Relaxed surfaces of VTa2O6 (P42/mnm)

Miller indices refer to the conventional cell with roughly a = 4.8 Å, c = 9.2 Å. A slab's termination, or an adsorbate's site, needn't be the most stable one. Unless it was free, the lattice is the bulk crystal's, which may come from another functional.

A (110) slab with NH3 added as an adsorbate (3 H, 1 N, 72 O, 24 Ta and 12 V atoms), relaxed in r2SCAN with the first 68 atoms held:
112
Lattice="9.0989 0 0 0 13.4992 0 0 0 24.4051" pbc="T T F"
O 4.549 0.001 6.277
O 4.549 6.75 6.277
O 1.487 0 6.359
O 7.612 0 6.359
O 1.487 6.75 6.359
O 7.612 6.75 6.359
O 0 2.139 7.442
O 2.924 2.051 7.359
O 6.175 2.051 7.359
O 0 4.611 7.44
O 2.925 4.695 7.353
O 6.174 4.695 7.353
Ta 3.004 6.748 7.429
Ta 6.095 6.748 7.429
O 2.924 8.801 7.359
O 6.175 8.801 7.359
O 0 8.888 7.442
O 0 11.36 7.44
O 2.925 11.445 7.353
O 6.174 11.445 7.353
Ta 3.004 13.497 7.429
Ta 6.095 13.497 7.429
V 4.549 3.373 7.499
V 0 6.748 7.492
V 4.549 10.122 7.499
V 0 13.498 7.492
Ta 1.558 3.374 7.771
Ta 7.541 3.374 7.771
Ta 1.558 10.124 7.771
Ta 7.541 10.124 7.771
O 4.549 6.746 8.828
O 4.549 13.496 8.828
O 1.587 6.747 8.936
O 7.512 6.747 8.936
O 1.587 13.496 8.936
O 7.512 13.496 8.936
O 4.549 3.379 9.432
O 4.549 10.129 9.432
O 1.568 3.378 9.588
O 7.531 3.378 9.588
O 1.568 10.127 9.588
O 7.531 10.127 9.588
O 2.952 1.405 10.946
O 6.147 1.405 10.946
O 2.952 8.154 10.946
O 6.147 8.154 10.946
Ta 1.559 0.002 10.952
V 4.549 0.001 10.952
Ta 7.54 0.002 10.952
O 0 1.272 10.952
V 0 3.376 10.952
Ta 3.246 3.377 10.953
Ta 5.853 3.377 10.953
O 2.952 5.348 10.958
O 6.147 5.348 10.958
O 0 5.481 10.954
Ta 1.559 6.751 10.952
V 4.549 6.751 10.952
Ta 7.54 6.751 10.952
O 0 8.021 10.952
V 0 10.125 10.952
Ta 3.246 10.126 10.953
Ta 5.853 10.126 10.953
O 2.952 12.097 10.958
O 6.147 12.097 10.958
O 0 12.23 10.954
O 4.549 3.372 12.475
O 4.549 10.122 12.475
O 1.567 3.374 12.321
O 7.531 3.375 12.319
O 1.573 10.117 12.286
O 7.538 10.122 12.35
O 1.585 0.02 12.973
O 7.511 0.034 12.97
O 7.509 6.743 12.972
O 1.584 6.753 12.973
O 4.537 0.027 13.077
O 4.541 6.747 13.078
Ta 1.556 3.382 14.138
Ta 7.539 3.382 14.136
Ta 1.544 10.132 14.099
Ta 7.517 10.134 14.21
V 9.091 0.005 14.398
V 4.544 3.377 14.412
V 9.094 6.76 14.409
O 0.02 8.894 14.448
V 4.528 10.129 14.387
O 0.031 11.389 14.389
Ta 2.99 0.002 14.479
Ta 6.079 0.008 14.454
O 9.093 2.146 14.48
O 9.094 4.619 14.47
Ta 2.996 6.764 14.477
Ta 6.088 6.753 14.466
O 6.136 8.796 14.519
O 2.922 11.453 14.544
O 6.116 11.477 14.464
O 2.914 2.059 14.566
O 6.18 2.059 14.569
O 2.919 4.703 14.555
O 6.172 4.701 14.558
O 2.921 8.809 14.552
O 4.543 0.005 15.629
O 1.48 6.76 15.555
O 4.545 6.753 15.631
O 7.603 6.781 15.551
O 7.597 13.442 15.554
O 1.473 13.495 15.554
N 7.65 10.409 16.555
H 7.765 11.414 16.69
H 8.442 9.933 16.971
H 6.828 10.115 17.071

A (110) slab with NH3 added as an adsorbate (3 H, 1 N, 72 O, 24 Ta and 12 V atoms), relaxed in r2SCAN with the first 68 atoms held:
112
Lattice="9.0989 0 0 0 13.4992 0 0 0 24.4051" pbc="T T F"
O 4.549 0.001 6.277
O 4.549 6.75 6.277
O 1.487 0 6.359
O 7.612 0 6.359
O 1.487 6.75 6.359
O 7.612 6.75 6.359
O 0 2.139 7.442
O 2.924 2.051 7.359
O 6.175 2.051 7.359
O 0 4.611 7.44
O 2.925 4.695 7.353
O 6.174 4.695 7.353
Ta 3.004 6.748 7.429
Ta 6.095 6.748 7.429
O 2.924 8.801 7.359
O 6.175 8.801 7.359
O 0 8.888 7.442
O 0 11.36 7.44
O 2.925 11.445 7.353
O 6.174 11.445 7.353
Ta 3.004 13.497 7.429
Ta 6.095 13.497 7.429
V 4.549 3.373 7.499
V 0 6.748 7.492
V 4.549 10.122 7.499
V 0 13.498 7.492
Ta 1.558 3.374 7.771
Ta 7.541 3.374 7.771
Ta 1.558 10.124 7.771
Ta 7.541 10.124 7.771
O 4.549 6.746 8.828
O 4.549 13.496 8.828
O 1.587 6.747 8.936
O 7.512 6.747 8.936
O 1.587 13.496 8.936
O 7.512 13.496 8.936
O 4.549 3.379 9.432
O 4.549 10.129 9.432
O 1.568 3.378 9.588
O 7.531 3.378 9.588
O 1.568 10.127 9.588
O 7.531 10.127 9.588
O 2.952 1.405 10.946
O 6.147 1.405 10.946
O 2.952 8.154 10.946
O 6.147 8.154 10.946
Ta 1.559 0.002 10.952
V 4.549 0.001 10.952
Ta 7.54 0.002 10.952
O 0 1.272 10.952
V 0 3.376 10.952
Ta 3.246 3.377 10.953
Ta 5.853 3.377 10.953
O 2.952 5.348 10.958
O 6.147 5.348 10.958
O 0 5.481 10.954
Ta 1.559 6.751 10.952
V 4.549 6.751 10.952
Ta 7.54 6.751 10.952
O 0 8.021 10.952
V 0 10.125 10.952
Ta 3.246 10.126 10.953
Ta 5.853 10.126 10.953
O 2.952 12.097 10.958
O 6.147 12.097 10.958
O 0 12.23 10.954
O 4.549 3.372 12.475
O 4.549 10.122 12.475
O 1.569 3.375 12.319
O 7.531 3.375 12.319
O 1.561 10.123 12.302
O 7.54 10.123 12.302
O 1.586 0.015 12.973
O 7.515 0.015 12.973
O 1.586 6.751 12.973
O 7.514 6.751 12.973
O 4.55 0.019 13.08
O 4.55 6.748 13.08
Ta 1.559 3.381 14.136
Ta 7.54 3.381 14.136
Ta 1.558 10.13 14.116
Ta 7.542 10.13 14.115
V 0.001 0.008 14.418
V 4.549 3.38 14.408
V 0.001 6.755 14.417
Ta 3.001 0.005 14.47
Ta 6.1 0.006 14.468
O 0 2.147 14.472
O 0 4.617 14.467
Ta 3.002 6.759 14.472
Ta 6.099 6.758 14.471
O 2.907 8.802 14.543
O 6.194 8.801 14.54
O 0 8.895 14.465
V 4.55 10.132 14.476
O 0 11.368 14.46
O 2.905 11.463 14.529
O 6.196 11.464 14.525
O 2.926 2.06 14.561
O 6.173 2.06 14.56
O 2.926 4.703 14.555
O 6.173 4.703 14.554
O 1.491 0.01 15.556
O 7.609 0.009 15.555
O 1.49 6.752 15.556
O 4.551 6.774 15.632
O 7.61 6.752 15.556
O 4.551 13.467 15.636
N 4.559 10.259 16.678
H 4.608 11.24 16.944
H 5.35 9.784 17.102
H 3.729 9.867 17.11

A (110) slab (72 O, 24 Ta and 12 V atoms), relaxed in r2SCAN with the first 68 atoms held:
108
Lattice="9.0989 0 0 0 13.4992 0 0 0 24.4051" pbc="T T F"
O 4.549 0.001 6.277
O 4.549 6.75 6.277
O 1.487 0 6.359
O 7.612 0 6.359
O 1.487 6.75 6.359
O 7.612 6.75 6.359
O 0 2.139 7.442
O 2.924 2.051 7.359
O 6.175 2.051 7.359
O 0 4.611 7.44
O 2.925 4.695 7.353
O 6.174 4.695 7.353
Ta 3.004 6.748 7.429
Ta 6.095 6.748 7.429
O 2.924 8.801 7.359
O 6.175 8.801 7.359
O 0 8.888 7.442
O 0 11.36 7.44
O 2.925 11.445 7.353
O 6.174 11.445 7.353
Ta 3.004 13.497 7.429
Ta 6.095 13.497 7.429
V 4.549 3.373 7.499
V 0 6.748 7.492
V 4.549 10.122 7.499
V 0 13.498 7.492
Ta 1.558 3.374 7.771
Ta 7.541 3.374 7.771
Ta 1.558 10.124 7.771
Ta 7.541 10.124 7.771
O 4.549 6.746 8.828
O 4.549 13.496 8.828
O 1.587 6.747 8.936
O 7.512 6.747 8.936
O 1.587 13.496 8.936
O 7.512 13.496 8.936
O 4.549 3.379 9.432
O 4.549 10.129 9.432
O 1.568 3.378 9.588
O 7.531 3.378 9.588
O 1.568 10.127 9.588
O 7.531 10.127 9.588
O 2.952 1.405 10.946
O 6.147 1.405 10.946
O 2.952 8.154 10.946
O 6.147 8.154 10.946
Ta 1.559 0.002 10.952
V 4.549 0.001 10.952
Ta 7.54 0.002 10.952
O 0 1.272 10.952
V 0 3.376 10.952
Ta 3.246 3.377 10.953
Ta 5.853 3.377 10.953
O 2.952 5.348 10.958
O 6.147 5.348 10.958
O 0 5.481 10.954
Ta 1.559 6.751 10.952
V 4.549 6.751 10.952
Ta 7.54 6.751 10.952
O 0 8.021 10.952
V 0 10.125 10.952
Ta 3.246 10.126 10.953
Ta 5.853 10.126 10.953
O 2.952 12.097 10.958
O 6.147 12.097 10.958
O 0 12.23 10.954
O 4.549 3.372 12.475
O 4.549 10.122 12.475
O 1.567 3.374 12.318
O 7.532 3.375 12.317
O 1.568 10.124 12.317
O 7.532 10.124 12.317
O 1.588 0.005 12.969
O 7.512 0.003 12.969
O 1.587 6.754 12.969
O 7.512 6.755 12.969
O 4.55 0.004 13.077
O 4.55 6.753 13.077
Ta 1.558 3.376 14.135
Ta 7.54 3.377 14.135
Ta 1.559 10.126 14.134
Ta 7.542 10.127 14.134
V 0 0.002 14.412
V 4.55 3.374 14.408
V 0 6.752 14.412
V 4.549 10.124 14.408
Ta 3.004 0.003 14.475
Ta 6.096 0.001 14.475
O 0.001 2.142 14.465
O 0 4.614 14.463
O 2.925 4.699 14.548
O 6.174 4.699 14.547
Ta 3.004 6.75 14.475
Ta 6.096 6.753 14.475
O 0 8.891 14.465
O 0 11.363 14.462
O 2.925 11.449 14.547
O 6.174 11.448 14.547
O 2.924 2.055 14.552
O 6.176 2.055 14.55
O 2.923 8.804 14.551
O 6.176 8.804 14.551
O 1.488 0.001 15.547
O 7.613 0.001 15.547
O 1.487 6.751 15.547
O 7.613 6.751 15.546
O 4.55 0.002 15.628
O 4.55 6.752 15.628
